Relaxed surfaces of CsBa4Si5 (Cmcm)

Miller indices refer to the conventional cell with roughly a = 5.0 Å, b = 68.2 Å, c = 4.1 Å. A slab's termination, or an adsorbate's site, needn't be the most stable one. Unless it was free, the lattice is the bulk crystal's, which may come from another functional.

A (010) slab (8 Ba, 2 Cs and 10 Si atoms, net moment 1.1 μB), relaxed in r2SCAN+rVV10:
20
Lattice="4.098 0 0 0 5.0256 0 0 0 46.4589" pbc="T T F"
Cs 1.025 0 8.266
Ba 3.074 2.513 11.9
Si 1.025 0 12.972
Si 3.074 0 14.251
Ba 1.025 2.513 15.443
Si 3.074 0 16.657
Si 1.025 0 17.945
Ba 3.074 2.513 18.963
Ba 1.025 0 21.54
Si 3.074 2.513 22.536
Si 1.025 2.513 23.923
Ba 3.074 0 24.918
Ba 1.025 2.513 27.496
Si 3.074 0 28.514
Si 1.025 0 29.802
Ba 3.074 2.513 31.016
Si 1.025 0 32.208
Si 3.074 0 33.487
Ba 1.025 2.513 34.558
Cs 3.074 0 38.193

A (010) slab with Cs2 beyond the crystal's formula (8 Ba, 4 Cs and 10 Si atoms, net moment 0.9 μB), relaxed in r2SCAN+rVV10:
22
Lattice="4.098 0 0 0 5.0256 0 0 0 55.5378" pbc="T T F"
Cs 3.074 0 7.976
Cs 1.025 2.513 12.484
Ba 3.074 0 16.415
Si 1.025 2.513 17.52
Si 3.074 2.513 18.794
Ba 1.025 0 19.98
Si 3.074 2.513 21.196
Si 1.025 2.513 22.487
Ba 3.074 0 23.502
Ba 1.025 2.513 26.081
Si 3.074 0 27.075
Si 1.025 0 28.463
Ba 3.074 2.513 29.457
Ba 1.025 0 32.036
Si 3.074 2.513 33.051
Si 1.025 2.513 34.341
Ba 3.074 0 35.558
Si 1.025 2.513 36.744
Si 3.074 2.513 38.017
Ba 1.025 0 39.123
Cs 3.074 2.513 43.054
Cs 1.025 0 47.562

A (010) slab with Ba2CsSi5 beyond the crystal's formula (14 Ba, 4 Cs and 20 Si atoms, net moment 0.9 μB), relaxed in r2SCAN+rVV10:
38
Lattice="4.098 0 0 0 5.0256 0 0 0 73.6789" pbc="T T F"
Cs 3.074 0 7.611
Si 1.025 2.513 9.312
Si 3.074 2.513 10.536
Ba 1.025 0 11.699
Si 3.074 2.513 12.911
Si 1.025 2.513 14.216
Ba 3.074 0 15.223
Ba 1.025 2.513 17.807
Si 3.074 0 18.8
Si 1.025 0 20.19
Ba 3.074 2.513 21.185
Ba 1.025 0 23.763
Si 3.074 2.513 24.78
Si 1.025 2.513 26.07
Ba 3.074 0 27.284
Si 1.025 2.513 28.476
Si 3.074 2.513 29.753
Ba 1.025 0 30.835
Cs 3.074 2.513 34.559
Cs 1.025 0 39.12
Ba 3.074 2.513 42.844
Si 1.025 0 43.926
Si 3.074 0 45.203
Ba 1.025 2.513 46.395
Si 3.074 0 47.609
Si 1.025 0 48.899
Ba 3.074 2.513 49.916
Ba 1.025 0 52.494
Si 3.074 2.513 53.489
Si 1.025 2.513 54.879
Ba 3.074 0 55.872
Ba 1.025 2.513 58.456
Si 3.074 0 59.463
Si 1.025 0 60.768
Ba 3.074 2.513 61.98
Si 1.025 0 63.143
Si 3.074 0 64.367
Cs 1.025 2.513 66.068

A (010) slab with Ba8Si10 beyond the crystal's formula (32 Ba, 6 Cs and 40 Si atoms, net moment 2.1 μB), relaxed in r2SCAN+rVV10:
78
Lattice="5.0256 0 0 0 8.1961 0 0 0 81.0773" pbc="T T F"
Cs 0 3.068 8.334
Ba 2.513 1.004 11.892
Ba 2.513 5.146 11.891
Si 0 3.075 12.951
Si 0 7.173 12.978
Si 0 1.032 14.241
Si 0 5.118 14.241
Ba 2.513 3.075 15.432
Ba 2.513 7.173 15.434
Si 0 1.03 16.649
Si 0 5.12 16.649
Si 0 3.075 17.944
Si 0 7.173 17.937
Ba 2.513 1.025 18.958
Ba 2.513 5.125 18.958
Ba 0 3.075 21.53
Ba 0 7.173 21.528
Si 2.513 1.026 22.531
Si 2.513 5.124 22.531
Si 2.513 3.075 23.918
Si 2.513 7.173 23.918
Ba 0 1.026 24.916
Ba 0 5.124 24.916
Ba 2.513 3.075 27.493
Ba 2.513 7.173 27.492
Si 0 1.026 28.509
Si 0 5.124 28.509
Si 0 3.075 29.8
Si 0 7.173 29.8
Ba 2.513 1.026 31.014
Ba 2.513 5.124 31.014
Si 0 3.075 32.205
Si 0 7.173 32.205
Si 0 1.026 33.482
Si 0 5.124 33.482
Ba 2.513 3.075 34.562
Ba 2.513 7.173 34.562
Cs 0 1.026 38.266
Cs 0 5.124 38.266
Cs 2.513 3.072 42.811
Cs 2.513 7.17 42.811
Ba 0 1.023 46.515
Ba 0 5.121 46.515
Si 2.513 3.072 47.596
Si 2.513 7.17 47.596
Si 2.513 1.023 48.872
Si 2.513 5.121 48.872
Ba 0 3.072 50.063
Ba 0 7.17 50.063
Si 2.513 1.023 51.277
Si 2.513 5.121 51.277
Si 2.513 3.072 52.568
Si 2.513 7.17 52.568
Ba 0 1.023 53.585
Ba 0 5.121 53.585
Ba 2.513 3.072 56.161
Ba 2.513 7.17 56.161
Si 0 1.023 57.159
Si 0 5.121 57.16
Si 0 3.072 58.546
Si 0 7.17 58.546
Ba 2.513 1.023 59.547
Ba 2.513 5.121 59.549
Ba 0 3.073 62.12
Ba 0 7.169 62.12
Si 2.513 1.023 63.133
Si 2.513 5.121 63.14
Si 2.513 3.068 64.428
Si 2.513 7.174 64.428
Ba 0 1.023 65.645
Ba 0 5.121 65.643
Si 2.513 3.067 66.836
Si 2.513 7.176 66.836
Si 2.513 1.023 68.127
Si 2.513 5.121 68.099
Ba 0 3.094 69.186
Ba 0 7.148 69.186
Cs 2.513 1.03 72.743

A (010) slab with Cs4 beyond the crystal's formula (8 Ba, 6 Cs and 10 Si atoms, net moment 0.8 μB), relaxed in r2SCAN+rVV10:
24
Lattice="4.098 0 0 0 5.0256 0 0 0 62.9362" pbc="T T F"
Cs 1.025 0 7.36
Cs 3.074 2.513 11.812
Cs 1.025 0 16.404
Ba 3.074 2.513 20.122
Si 1.025 0 21.2
Si 3.074 0 22.478
Ba 1.025 2.513 23.67
Si 3.074 0 24.886
Si 1.025 0 26.174
Ba 3.074 2.513 27.193
Ba 1.025 0 29.778
Si 3.074 2.513 30.773
Si 1.025 2.513 32.163
Ba 3.074 0 33.158
Ba 1.025 2.513 35.743
Si 3.074 0 36.762
Si 1.025 0 38.051
Ba 3.074 2.513 39.267
Si 1.025 0 40.459
Si 3.074 0 41.736
Ba 1.025 2.513 42.814
Cs 3.074 0 46.532
Cs 1.025 2.513 51.124
Cs 3.074 0 55.576
